Relaxed point defects in AgCaSF (R-3m)

Each is one defect in a periodic cell, named by the atoms that it adds and removes. Nearby atoms may have rearranged, and its site needn't be the most stable one. Unless it was free, the lattice is the bulk crystal's, which may come from another functional.

Na in place of one Ca atom (Ag14Ca13F14NaS14, charge -1), relaxed in r2SCAN+rVV10:
56
Lattice="8.0791 6.9967 0 -2.0198 10.4951 0 0 4.6645 10.0918" pbc="T T T"
F 0.206 4.543 0.729
F 3.848 11.553 0.729
F 6.063 15.383 0.731
F 4.027 4.663 0.772
F 6.07 8.148 0.775
F 2.022 8.172 0.771
F 0.003 11.657 0.773
Ca 0.004 2.336 1.534
Ca 2.014 5.818 1.533
Ca -0.01 9.326 1.537
Ca 4.029 9.341 1.534
Ca 2.023 12.817 1.537
Na 6.052 12.832 1.52
Ca 4.048 16.327 1.535
S 2.035 3.486 3.149
S -0.003 6.987 3.093
S 4.033 7.005 3.113
S 2.004 10.49 3.147
S 6.056 10.496 3.09
S 4.035 13.993 3.095
S 6.063 17.505 3.152
Ag -0.018 4.666 4.181
Ag 1.985 8.134 4.227
Ag 6.046 8.187 4.227
Ag 4.062 11.674 4.183
Ag 6.064 15.13 4.18
Ag 2.047 15.167 4.224
Ag -0.004 11.662 4.276
Ag -0.027 6.965 5.845
Ag 2.047 10.486 5.844
Ag 6.066 10.514 5.833
Ag 4.054 13.995 5.831
Ag 4.025 7.009 5.86
Ag 0.002 14.027 5.857
Ag 6.038 17.46 5.858
S 0 4.64 7.004
S 1.993 8.165 6.994
S 0.004 11.66 6.988
S 4.039 11.662 6.961
S 6.058 15.147 7
S 2.036 15.171 6.996
S 4.031 18.66 6.991
Ca 2.017 5.829 8.576
Ca -0.028 9.343 8.591
Ca 4.022 9.339 8.57
Ca 2.035 12.832 8.568
Ca 6.055 12.805 8.576
Ca 4.063 16.339 8.588
Ca 6.063 19.792 8.59
F -0.022 6.94 9.326
F 2.052 10.545 9.323
F 5.991 10.497 9.326
F 4.057 13.937 9.327
F 0.054 14.002 9.325
F 1.975 17.536 9.328
F 6.056 17.491 9.357

Na in place of one Ca atom (Ag14Ca13F14NaS14, atomic moments summing to 0.8 μB), relaxed in r2SCAN+rVV10:
56
Lattice="8.0791 6.9967 0 -2.0198 10.4951 0 0 4.6645 10.0918" pbc="T T T"
F 0.205 4.546 0.734
F 3.856 11.554 0.741
F 6.063 15.385 0.74
F 4.03 4.659 0.784
F 6.07 8.149 0.783
F 2.025 8.167 0.783
F -0.001 11.66 0.782
Ca 0.014 2.339 1.515
Ca 2.02 5.815 1.517
Ca 0 9.329 1.522
Ca 4.029 9.335 1.517
Ca 2.021 12.807 1.517
Na 6.064 12.825 1.496
Ca 4.054 16.334 1.512
S -0.021 6.991 3.126
S 4.03 6.986 3.144
S 6.047 10.487 3.124
S 4.017 14.002 3.136
S 2.032 3.493 3.173
S 2.005 10.488 3.164
S 6.048 17.508 3.173
Ag -0.002 4.66 4.157
Ag 2.003 8.13 4.207
Ag 6.059 8.185 4.213
Ag 4.085 11.68 4.164
Ag 6.071 15.134 4.151
Ag 2.054 15.166 4.22
Ag 0.009 11.658 4.259
Ag -0.038 6.974 5.859
Ag 4.012 7.015 5.888
Ag 2.038 10.485 5.864
Ag 6.056 10.503 5.859
Ag -0.013 14.02 5.883
Ag 4.036 14.004 5.863
Ag 6.037 17.467 5.878
S 4.045 11.665 6.943
S -0.003 4.645 6.989
S 1.989 8.162 6.985
S 0.003 11.66 6.983
S 6.058 15.15 6.982
S 2.041 15.17 6.978
S 4.033 18.664 6.978
Ca 2.013 5.828 8.567
Ca -0.031 9.344 8.581
Ca 4.019 9.337 8.565
Ca 2.032 12.83 8.565
Ca 6.055 12.809 8.567
Ca 4.065 16.344 8.586
Ca 6.062 19.793 8.583
F -0.022 6.939 9.322
F 2.057 10.544 9.321
F 5.989 10.501 9.32
F 4.056 13.938 9.322
F 0.056 14.006 9.325
F 1.977 17.529 9.322
F 6.052 17.491 9.346
